Relaxed structures from a DFT study of Os on Mo's site at the 1/2⟨111⟩ screw dislocation in Mo (Im-3m)

They can include metastable forms and reference structures, such as a clean host or a free molecule. Learned potentials proposed many of the starting structures, and made any amorphous part.

The defect in the dipole's cell (Mo692Os), relaxed in PBEsol with the first 510 atoms held:
693
Lattice="26.8772 -24.396 1.3538 26.8772 24.396 -1.3538 0 0 8.1315" pbc="T T T"
Mo 27.551 21.079 -1.038
Mo 14.741 12.197 -0.55
Mo 18.612 9.994 -0.378
Mo 18.611 14.401 -0.379
Mo 18.619 5.584 -0.28
Mo 22.465 7.778 -0.258
Mo 26.304 9.98 -0.275
Mo 22.466 12.197 -0.3
Mo 26.304 14.414 -0.275
Mo 22.464 16.616 -0.258
Mo 30.125 16.645 -0.294
Mo 30.104 3.303 -0.164
Mo 26.291 5.543 -0.197
Mo 26.291 18.851 -0.195
Mo 30.104 21.093 -0.162
Mo 18.591 1.157 -0.052
Mo 9.552 3.385 -0.087
Mo 22.445 3.35 -0.132
Mo 26.25 1.105 -0.048
Mo 26.25 23.29 -0.046
Mo 9.573 7.785 0.066
Mo 33.864 -3.379 0.217
Mo 18.54 -3.298 0.217
Mo 37.721 -1.165 0.218
Mo 14.756 -1.093 0.219
Mo 46.767 -3.369 0.291
Mo 13.46 5.582 0.335
Mo 13.452 9.99 0.295
Mo 42.921 -1.168 0.367
Mo 4.481 -1.073 0.375
Mo 50.574 -1.123 0.409
Mo 46.715 1.072 0.525
Mo 8.275 1.167 0.533
Mo 17.328 7.789 0.514
Mo 17.321 12.197 0.467
Mo 37.745 -9.991 0.606
Mo 37.737 -5.582 0.565
Mo 4.43 3.369 0.609
Mo 21.183 9.991 0.593
Mo 25.027 12.197 0.622
Mo 21.183 14.403 0.593
Mo 28.854 14.42 0.602
Mo 13.476 1.164 0.683
Mo 17.332 3.379 0.684
Mo 28.844 5.531 0.683
Mo 21.181 5.573 0.682
Mo 25.023 7.767 0.661
Mo 25.022 16.627 0.661
Mo 21.18 18.821 0.681
Mo 28.843 18.864 0.685
Mo 41.624 -7.786 0.834
Mo 10.882 -3.336 0.824
Mo 28.804 1.088 0.845
Mo 24.998 3.333 0.777
Mo 8.274 5.585 0.841
Mo 24.997 21.062 0.779
Mo 24.946 -1.106 0.948
Mo 21.143 1.14 0.86
Mo 28.752 -3.35 1.032
Mo 41.644 -3.385 0.987
Mo 32.605 -1.158 0.952
Mo 17.288 -1.068 1.019
Mo 24.905 -18.852 1.096
Mo 45.495 -5.585 1.072
Mo 24.905 -5.544 1.097
Mo 21.092 -3.304 1.065
Mo 12.16 3.405 1.129
Mo 12.16 7.783 1.13
Mo 32.578 -18.811 1.182
Mo 28.732 -16.617 1.158
Mo 24.893 -14.415 1.175
Mo 28.731 -12.198 1.2
Mo 24.893 -9.98 1.175
Mo 21.071 -7.75 1.196
Mo 28.732 -7.779 1.159
Mo 32.578 -5.584 1.18
Mo 49.321 -3.351 1.222
Mo 7.031 -1.067 1.238
Mo 32.585 -14.402 1.279
Mo 32.585 -9.994 1.279
Mo 36.428 -3.385 1.264
Mo 45.468 -1.158 1.301
Mo 16.033 9.992 1.327
Mo 16.033 14.403 1.326
Mo 36.455 -12.198 1.45
Mo 36.449 -7.785 1.418
Mo 13.438 -3.337 1.432
Mo 3.176 1.141 1.397
Mo 49.269 1.088 1.41
Mo 16.046 5.584 1.418
Mo 19.9 7.787 1.502
Mo 23.747 9.985 1.53
Mo 19.897 12.197 1.456
Mo 27.58 12.197 1.513
Mo 23.747 14.409 1.53
Mo 19.899 16.607 1.502
Mo 31.394 18.871 1.538
Mo 40.328 -9.991 1.648
Mo 10.846 1.166 1.581
Mo 6.988 3.379 1.576
Mo 19.891 3.368 1.649
Mo 23.737 5.558 1.61
Mo 27.576 7.757 1.552
Mo 27.576 16.637 1.553
Mo 23.736 18.836 1.611
Mo 40.336 -5.583 1.687
Mo 31.358 1.073 1.729
Mo 16.045 1.166 1.726
Mo 27.551 3.316 1.671
Mo 27.551 21.079 1.672
Mo 27.5 -23.273 1.845
Mo 27.5 -1.123 1.845
Mo 23.697 1.122 1.766
Mo 23.645 -21.079 1.938
Mo 44.204 -7.79 1.866
Mo 23.645 -3.317 1.94
Mo 35.151 -1.167 1.885
Mo 19.838 -1.074 1.882
Mo 10.861 5.582 1.923
Mo 27.46 -18.837 2
Mo 27.46 -5.559 2.001
Mo 31.305 -3.369 1.962
Mo 44.208 -3.379 2.035
Mo 5.78 -3.297 2.04
Mo 40.35 -1.167 2.029
Mo 9.564 -1.092 2.039
Mo 23.621 -16.638 2.058
Mo 31.297 -16.608 2.109
Mo 27.449 -14.409 2.081
Mo 23.616 -12.198 2.098
Mo 27.449 -9.986 2.081
Mo 23.62 -7.758 2.059
Mo 31.297 -7.788 2.109
Mo 19.802 -5.525 2.075
Mo 15.989 -3.308 2.129
Mo 31.3 -12.198 2.155
Mo 35.15 -5.585 2.193
Mo 1.927 -1.089 2.201
Mo 48.02 -1.142 2.214
Mo 14.747 7.785 2.193
Mo 14.741 12.197 2.161
Mo 35.164 -14.403 2.285
Mo 35.163 -9.993 2.284
Mo 51.823 1.105 2.303
Mo 5.729 1.157 2.31
Mo 14.768 3.384 2.347
Mo 18.612 9.994 2.332
Mo 18.611 14.401 2.332
Mo 47.969 3.303 2.419
Mo 18.619 5.584 2.431
Mo 26.304 9.98 2.436
Mo 22.466 12.197 2.411
Mo 26.304 14.414 2.436
Mo 30.125 16.645 2.417
Mo 39.037 -12.198 2.483
Mo 39.036 -7.784 2.481
Mo 39.037 -3.406 2.482
Mo 12.159 -1.109 2.486
Mo 30.104 3.303 2.546
Mo 26.291 5.543 2.514
Mo 22.465 7.778 2.452
Mo 22.464 16.616 2.452
Mo 26.291 18.851 2.515
Mo 30.104 21.093 2.549
Mo 9.552 3.385 2.624
Mo 22.445 3.35 2.579
Mo 26.25 1.105 2.663
Mo 18.591 1.157 2.659
Mo 26.25 23.29 2.665
Mo 26.199 -21.062 2.832
Mo 42.922 -5.586 2.769
Mo 8.331 -3.307 2.838
Mo 26.198 -3.333 2.834
Mo 22.392 -1.089 2.766
Mo 30.053 -1.141 2.751
Mo 9.573 7.785 2.777
Mo 22.353 -18.865 2.926
Mo 30.016 -18.822 2.929
Mo 26.174 -16.628 2.949
Mo 26.174 -7.768 2.95
Mo 30.016 -5.574 2.929
Mo 22.352 -5.531 2.928
Mo 33.864 -3.379 2.928
Mo 18.54 -3.298 2.928
Mo 37.721 -1.165 2.929
Mo 14.756 -1.093 2.93
Mo 30.013 -14.404 3.018
Mo 26.17 -12.198 2.989
Mo 22.342 -9.975 3.01
Mo 30.013 -9.992 3.018
Mo 46.767 -3.369 3.001
Mo 13.46 5.582 3.046
Mo 13.452 9.99 3.005
Mo 33.869 -16.606 3.099
Mo 33.875 -12.198 3.144
Mo 33.869 -7.79 3.097
Mo 42.921 -1.168 3.078
Mo 4.481 -1.073 3.086
Mo 50.574 -1.123 3.12
Mo 46.715 1.072 3.236
Mo 8.275 1.167 3.243
Mo 17.328 7.789 3.224
Mo 17.321 12.197 3.178
Mo 37.745 -14.406 3.317
Mo 37.745 -9.991 3.316
Mo 37.737 -5.582 3.276
Mo 4.43 3.369 3.32
Mo 21.183 9.991 3.303
Mo 25.027 12.197 3.332
Mo 21.183 14.403 3.303
Mo 28.854 14.42 3.313
Mo 13.476 1.164 3.394
Mo 17.332 3.379 3.394
Mo 28.844 5.531 3.393
Mo 21.181 5.573 3.393
Mo 25.023 7.767 3.371
Mo 25.022 16.627 3.372
Mo 21.18 18.821 3.392
Mo 28.844 18.864 3.396
Mo 41.624 -7.786 3.545
Mo 10.882 -3.336 3.535
Mo 24.998 3.333 3.488
Mo 24.997 21.062 3.489
Mo 21.143 1.14 3.571
Mo 28.804 1.088 3.556
Mo 8.274 5.585 3.552
Mo 28.753 -21.045 3.743
Mo 28.752 -3.35 3.743
Mo 41.644 -3.385 3.697
Mo 32.605 -1.158 3.663
Mo 17.288 -1.068 3.73
Mo 24.946 -1.106 3.658
Mo 24.905 -18.852 3.806
Mo 45.495 -5.585 3.782
Mo 24.905 -5.544 3.808
Mo 21.092 -3.304 3.775
Mo 12.16 3.405 3.839
Mo 12.16 7.783 3.84
Mo 32.578 -18.811 3.893
Mo 28.732 -16.617 3.869
Mo 24.893 -14.415 3.885
Mo 28.731 -12.198 3.911
Mo 24.893 -9.98 3.886
Mo 21.071 -7.75 3.906
Mo 28.732 -7.779 3.869
Mo 32.578 -5.584 3.891
Mo 49.321 -3.351 3.932
Mo 7.031 -1.067 3.949
Mo 32.585 -14.402 3.989
Mo 32.585 -9.994 3.989
Mo 36.429 -3.385 3.975
Mo 45.468 -1.158 4.011
Mo 16.033 9.992 4.037
Mo 16.033 14.403 4.036
Mo 36.449 -7.785 4.129
Mo 13.438 -3.337 4.143
Mo 3.176 1.141 4.108
Mo 49.269 1.088 4.12
Mo 16.046 5.584 4.129
Mo 36.455 -12.198 4.161
Mo 19.9 7.787 4.213
Mo 23.747 9.985 4.24
Mo 19.897 12.197 4.166
Mo 27.58 12.197 4.223
Mo 23.747 14.409 4.24
Mo 19.899 16.607 4.212
Mo 31.394 18.871 4.248
Mo 10.846 1.166 4.292
Mo 6.988 3.379 4.286
Mo 23.737 5.558 4.321
Mo 27.576 7.757 4.262
Mo 27.576 16.637 4.264
Mo 23.736 18.836 4.321
Mo 40.328 -9.991 4.359
Mo 40.336 -5.583 4.398
Mo 31.358 1.073 4.439
Mo 16.045 1.166 4.437
Mo 27.551 3.316 4.381
Mo 19.891 3.368 4.359
Mo 27.551 21.079 4.383
Mo 23.697 1.122 4.476
Mo 27.5 -23.273 4.556
Mo 23.645 -21.079 4.649
Mo 44.204 -7.79 4.576
Mo 35.151 -1.167 4.596
Mo 19.838 -1.074 4.593
Mo 27.5 -1.123 4.556
Mo 10.861 5.582 4.634
Mo 27.46 -18.837 4.71
Mo 27.46 -5.559 4.711
Mo 31.305 -3.369 4.673
Mo 44.209 -3.379 4.746
Mo 23.645 -3.317 4.651
Mo 40.351 -1.167 4.739
Mo 9.564 -1.092 4.749
Mo 23.621 -16.638 4.768
Mo 31.297 -16.608 4.82
Mo 27.449 -14.409 4.792
Mo 23.616 -12.198 4.809
Mo 27.449 -9.986 4.792
Mo 23.62 -7.758 4.77
Mo 31.297 -7.788 4.819
Mo 19.802 -5.525 4.785
Mo 5.78 -3.298 4.751
Mo 15.989 -3.308 4.839
Mo 31.3 -12.198 4.865
Mo 35.15 -5.585 4.903
Mo 1.927 -1.089 4.911
Mo 48.02 -1.142 4.924
Mo 14.747 7.785 4.903
Mo 14.741 12.197 4.871
Mo 35.164 -14.403 4.996
Mo 35.163 -9.993 4.995
Mo 51.823 1.105 5.013
Mo 5.729 1.157 5.021
Mo 18.612 9.994 5.043
Mo 18.611 14.401 5.042
Mo 47.969 3.303 5.129
Mo 14.768 3.384 5.058
Mo 18.619 5.584 5.141
Mo 26.304 9.98 5.146
Mo 22.466 12.197 5.121
Mo 26.304 14.414 5.146
Mo 30.125 16.645 5.127
Mo 39.037 -12.198 5.193
Mo 39.036 -7.784 5.192
Mo 39.037 -3.406 5.193
Mo 12.159 -1.109 5.196
Mo 26.291 5.543 5.224
Mo 22.465 7.778 5.163
Mo 22.464 16.616 5.163
Mo 26.291 18.851 5.226
Mo 30.104 3.303 5.257
Mo 9.552 3.385 5.334
Mo 22.445 3.35 5.289
Mo 30.104 21.093 5.259
Mo 26.25 1.105 5.373
Mo 18.591 1.157 5.369
Mo 26.25 23.29 5.375
Mo 26.199 -21.062 5.543
Mo 42.922 -5.586 5.48
Mo 8.331 -3.307 5.549
Mo 26.198 -3.333 5.544
Mo 22.392 -1.089 5.476
Mo 30.053 -1.141 5.462
Mo 9.573 7.785 5.487
Mo 22.353 -18.865 5.636
Mo 30.016 -18.822 5.64
Mo 30.016 -5.574 5.639
Mo 22.352 -5.531 5.639
Mo 33.864 -3.379 5.638
Mo 18.54 -3.298 5.638
Mo 37.721 -1.164 5.639
Mo 14.756 -1.093 5.64
Mo 26.174 -16.628 5.66
Mo 30.013 -14.404 5.729
Mo 26.17 -12.198 5.7
Mo 22.342 -9.975 5.72
Mo 30.013 -9.992 5.729
Mo 26.174 -7.768 5.661
Mo 46.767 -3.369 5.712
Mo 13.452 9.99 5.716
Mo 33.869 -16.606 5.809
Mo 33.869 -7.79 5.808
Mo 42.921 -1.168 5.788
Mo 4.481 -1.073 5.796
Mo 50.574 -1.123 5.83
Mo 13.46 5.582 5.756
Mo 33.875 -12.198 5.854
Mo 46.715 1.072 5.946
Mo 17.328 7.789 5.935
Mo 17.321 12.197 5.888
Mo 37.745 -14.406 6.027
Mo 37.745 -9.991 6.027
Mo 37.737 -5.582 5.986
Mo 8.275 1.167 5.954
Mo 4.43 3.369 6.03
Mo 21.183 9.991 6.014
Mo 25.027 12.197 6.043
Mo 21.183 14.403 6.014
Mo 28.854 14.42 6.024
Mo 13.476 1.164 6.105
Mo 17.332 3.379 6.105
Mo 28.844 5.531 6.104
Mo 21.181 5.573 6.103
Mo 25.023 7.767 6.082
Mo 25.022 16.627 6.083
Mo 21.18 18.821 6.103
Mo 28.844 18.864 6.107
Mo 10.882 -3.336 6.245
Mo 24.998 3.333 6.198
Mo 24.997 21.062 6.2
Mo 41.624 -7.786 6.255
Mo 21.143 1.14 6.281
Mo 28.804 1.088 6.266
Mo 8.274 5.585 6.262
Mo 41.644 -3.385 6.408
Mo 32.605 -1.158 6.374
Mo 17.288 -1.068 6.44
Mo 24.946 -1.106 6.369
Mo 28.753 -21.045 6.454
Mo 24.905 -18.852 6.517
Mo 45.495 -5.585 6.493
Mo 24.905 -5.544 6.518
Mo 28.752 -3.35 6.453
Mo 21.092 -3.304 6.486
Mo 32.578 -18.811 6.603
Mo 28.732 -16.617 6.579
Mo 24.893 -14.415 6.596
Mo 28.731 -12.198 6.621
Mo 24.893 -9.98 6.596
Mo 21.071 -7.75 6.617
Mo 28.732 -7.779 6.58
Mo 32.578 -5.584 6.601
Mo 49.321 -3.351 6.643
Mo 12.16 3.405 6.55
Mo 12.16 7.783 6.551
Mo 32.585 -14.402 6.7
Mo 32.585 -9.994 6.7
Mo 36.428 -3.385 6.685
Mo 45.468 -1.158 6.722
Mo 7.031 -1.067 6.659
Mo 16.033 9.992 6.748
Mo 16.033 14.403 6.747
Mo 36.449 -7.785 6.839
Mo 3.176 1.141 6.819
Mo 49.269 1.088 6.83
Mo 16.046 5.584 6.839
Mo 36.455 -12.198 6.871
Mo 13.438 -3.337 6.854
Mo 19.9 7.787 6.924
Mo 19.897 12.197 6.877
Mo 27.58 12.197 6.934
Mo 19.899 16.607 6.923
Mo 10.846 1.166 7.003
Mo 6.988 3.379 6.997
Mo 23.737 5.558 7.032
Mo 27.576 7.757 6.973
Mo 23.747 9.985 6.951
Mo 23.747 14.409 6.951
Mo 27.576 16.637 6.974
Mo 23.736 18.836 7.032
Mo 31.394 18.871 6.959
Mo 40.328 -9.991 7.069
Mo 40.336 -5.583 7.108
Mo 31.358 1.073 7.149
Mo 16.045 1.166 7.148
Mo 27.551 3.316 7.092
Mo 19.891 3.368 7.07
Mo 23.697 1.122 7.187
Mo 27.5 -23.273 7.266
Mo 44.204 -7.79 7.287
Mo 35.152 -1.167 7.306
Mo 19.838 -1.074 7.304
Mo 27.5 -1.123 7.266
Mo 10.861 5.582 7.345
Mo 23.645 -21.079 7.359
Mo 27.46 -18.837 7.421
Mo 27.46 -5.559 7.421
Mo 31.305 -3.369 7.383
Mo 23.645 -3.317 7.361
Mo 40.351 -1.167 7.449
Mo 23.621 -16.638 7.479
Mo 31.297 -16.608 7.53
Mo 27.449 -14.409 7.502
Mo 23.616 -12.198 7.519
Mo 27.449 -9.986 7.502
Mo 23.62 -7.758 7.48
Mo 31.297 -7.788 7.529
Mo 19.802 -5.525 7.496
Mo 44.209 -3.379 7.457
Mo 5.78 -3.297 7.462
Mo 15.989 -3.308 7.55
Mo 9.564 -1.092 7.46
Mo 31.3 -12.198 7.575
Mo 35.15 -5.585 7.614
Mo 1.927 -1.089 7.622
Mo 48.02 -1.142 7.634
Mo 14.747 7.785 7.614
Mo 35.164 -14.403 7.705
Mo 35.163 -9.993 7.705
Mo 51.823 1.105 7.724
Mo 5.729 1.157 7.732
Mo 47.969 3.303 7.84
Mo 14.768 3.384 7.769
Mo 39.037 -12.198 7.903
Mo 39.036 -7.784 7.902
Mo 39.037 -3.406 7.904
Mo 12.159 -1.109 7.907
Mo 42.922 -5.586 8.191
Mo 22.392 -1.089 8.187
Mo 30.053 -1.141 8.172
Mo 26.199 -21.062 8.253
Mo 22.353 -18.865 8.346
Mo 30.016 -5.574 8.349
Mo 22.352 -5.531 8.349
Mo 8.33 -3.307 8.26
Mo 26.198 -3.333 8.254
Mo 30.016 -18.822 8.35
Mo 26.174 -16.628 8.37
Mo 30.013 -14.404 8.439
Mo 26.17 -12.198 8.41
Mo 22.342 -9.975 8.43
Mo 30.013 -9.992 8.439
Mo 26.174 -7.768 8.371
Mo 33.869 -16.606 8.519
Mo 33.869 -7.79 8.518
Mo 33.875 -12.198 8.564
Mo 37.745 -14.406 8.737
Mo 28.753 -21.045 9.164
Mo 37.753 12.203 -0.614
Mo 33.944 9.977 -0.446
Mo 33.944 14.418 -0.444
Mo 30.126 7.75 -0.295
Mo 30.128 12.198 -0.337
Mo 44.129 5.528 -0.097
Mo 40.314 3.339 0.074
Mo 40.299 7.795 0.133
Mo 40.3 12.173 0.147
Mo 36.5 9.981 0.339
Mo 36.485 5.537 0.415
Mo 36.484 14.421 0.354
Mo 14.706 -5.546 0.492
Mo 32.672 7.75 0.538
Mo 32.672 12.197 0.496
Mo 32.672 16.646 0.539
Mo 28.854 9.975 0.602
Mo 10.887 -7.773 0.749
Mo 36.441 1.093 0.682
Mo 32.657 3.297 0.684
Mo 46.68 5.525 0.718
Mo 42.864 3.309 0.771
Mo 42.856 7.76 0.918
Mo 7.067 -5.528 0.996
Mo 39.037 1.109 1.124
Mo 39.034 5.561 1.126
Mo 39.033 9.986 1.13
Mo 21.072 -16.646 1.194
Mo 21.069 -12.198 1.237
Mo 17.261 -14.42 1.346
Mo 17.251 -9.978 1.344
Mo 17.253 -5.528 1.26
Mo 35.219 7.759 1.335
Mo 35.217 12.197 1.302
Mo 35.219 16.634 1.337
Mo 31.4 9.973 1.448
Mo 31.401 14.422 1.449
Mo 13.432 -7.774 1.505
Mo 35.21 3.311 1.484
Mo 31.395 5.524 1.536
Mo 41.632 1.093 1.572
Mo 45.416 3.298 1.57
Mo 9.614 -5.545 1.763
Mo 41.578 5.555 1.839
Mo 41.581 9.981 1.903
Mo 37.764 7.774 2.106
Mo 37.763 12.194 2.092
Mo 19.794 -14.423 2.162
Mo 19.796 -9.974 2.162
Mo 37.76 3.338 2.181
Mo 15.979 -12.201 2.305
Mo 15.978 -7.761 2.275
Mo 33.951 9.977 2.261
Mo 33.944 14.419 2.268
Mo 44.164 1.068 2.373
Mo 33.943 5.527 2.353
Mo 30.126 7.75 2.415
Mo 30.128 12.197 2.374
Mo 12.157 -9.992 2.48
Mo 12.16 -5.556 2.482
Mo 33.909 1.068 2.592
Mo 44.13 5.527 2.612
Mo 40.315 3.338 2.783
Mo 40.309 7.773 2.859
Mo 40.31 12.194 2.873
Mo 22.342 -14.42 3.008
Mo 18.525 -16.647 3.072
Mo 18.524 -12.198 3.116
Mo 18.524 -7.751 3.073
Mo 36.496 5.556 3.126
Mo 36.493 9.981 3.062
Mo 36.494 14.403 3.066
Mo 14.706 -5.546 3.202
Mo 32.672 7.749 3.247
Mo 32.672 12.198 3.205
Mo 32.672 16.645 3.249
Mo 14.702 -9.993 3.254
Mo 28.855 9.975 3.312
Mo 36.442 1.093 3.392
Mo 32.657 3.298 3.394
Mo 46.679 5.524 3.429
Mo 10.887 -7.772 3.461
Mo 42.864 3.311 3.481
Mo 42.855 7.759 3.631
Mo 7.067 -5.529 3.707
Mo 39.039 1.109 3.834
Mo 39.039 5.561 3.84
Mo 39.041 9.985 3.836
Mo 21.071 -16.646 3.904
Mo 21.068 -12.198 3.947
Mo 17.252 -5.529 3.97
Mo 35.218 7.761 4.047
Mo 35.217 12.196 4.015
Mo 35.219 16.636 4.046
Mo 17.245 -14.42 4.059
Mo 17.252 -9.977 4.053
Mo 13.432 -7.772 4.214
Mo 35.209 3.31 4.193
Mo 31.395 5.525 4.247
Mo 31.403 9.973 4.158
Mo 31.401 14.422 4.16
Mo 41.633 1.092 4.282
Mo 45.416 3.297 4.28
Mo 9.614 -5.545 4.473
Mo 41.589 5.537 4.551
Mo 41.574 9.981 4.627
Mo 37.775 7.796 4.832
Mo 37.774 12.173 4.819
Mo 19.796 -14.423 4.872
Mo 19.796 -9.973 4.873
Mo 37.76 3.34 4.889
Mo 15.979 -12.2 5.018
Mo 15.978 -7.763 4.985
Mo 33.936 9.976 4.974
Mo 33.945 14.419 4.977
Mo 44.165 1.067 5.083
Mo 33.945 5.528 5.063
Mo 30.125 7.75 5.126
Mo 30.127 12.197 5.084
Mo 12.162 -9.992 5.194
Mo 12.161 -5.556 5.193
Mo 33.909 1.067 5.301
Mo 44.13 5.528 5.324
Mo 40.315 3.339 5.495
Mo 40.321 7.764 5.565
Mo 22.342 -14.42 5.718
Mo 18.525 -16.646 5.782
Mo 18.524 -12.198 5.825
Mo 18.524 -7.751 5.783
Mo 36.492 5.549 5.832
Mo 36.471 9.982 5.771
Mo 36.49 14.41 5.772
Mo 14.707 -5.546 5.912
Mo 32.672 12.197 5.916
Mo 14.712 -9.976 5.966
Mo 32.672 7.75 5.958
Mo 28.855 9.975 6.023
Mo 32.672 16.645 5.96
Mo 36.442 1.093 6.102
Mo 32.657 3.298 6.105
Mo 46.68 5.524 6.139
Mo 10.887 -7.773 6.17
Mo 42.867 3.306 6.193
Mo 42.856 7.759 6.341
Mo 7.067 -5.528 6.417
Mo 39.038 1.11 6.545
Mo 39.036 5.563 6.548
Os 39.037 9.985 6.549
Mo 21.071 -16.646 6.615
Mo 21.068 -12.198 6.658
Mo 17.253 -5.529 6.68
Mo 35.217 12.196 6.724
Mo 17.253 -14.42 6.765
Mo 17.252 -9.978 6.765
Mo 35.218 7.76 6.757
Mo 35.217 16.639 6.756
Mo 13.444 -12.193 6.933
Mo 13.433 -7.774 6.926
Mo 35.207 3.306 6.904
Mo 31.399 9.973 6.869
Mo 31.4 14.422 6.87
Mo 41.632 1.092 6.993
Mo 45.417 3.297 6.991
Mo 31.394 5.524 6.957
Mo 9.614 -5.545 7.184
Mo 41.582 5.548 7.265
Mo 41.602 9.981 7.327
Mo 37.753 7.765 7.531
Mo 19.797 -14.423 7.582
Mo 19.797 -9.974 7.583
Mo 37.759 3.339 7.6
Mo 15.98 -12.2 7.727
Mo 15.98 -7.758 7.696
Mo 44.165 1.067 7.794
Mo 33.944 5.528 7.773
Mo 12.159 -9.994 7.903
Mo 12.16 -5.557 7.904
Mo 33.909 1.068 8.013
Mo 22.342 -14.42 8.429
Mo 18.525 -16.647 8.492
Mo 18.524 -12.198 8.536
Mo 18.524 -7.751 8.494
Mo 14.706 -9.986 8.68
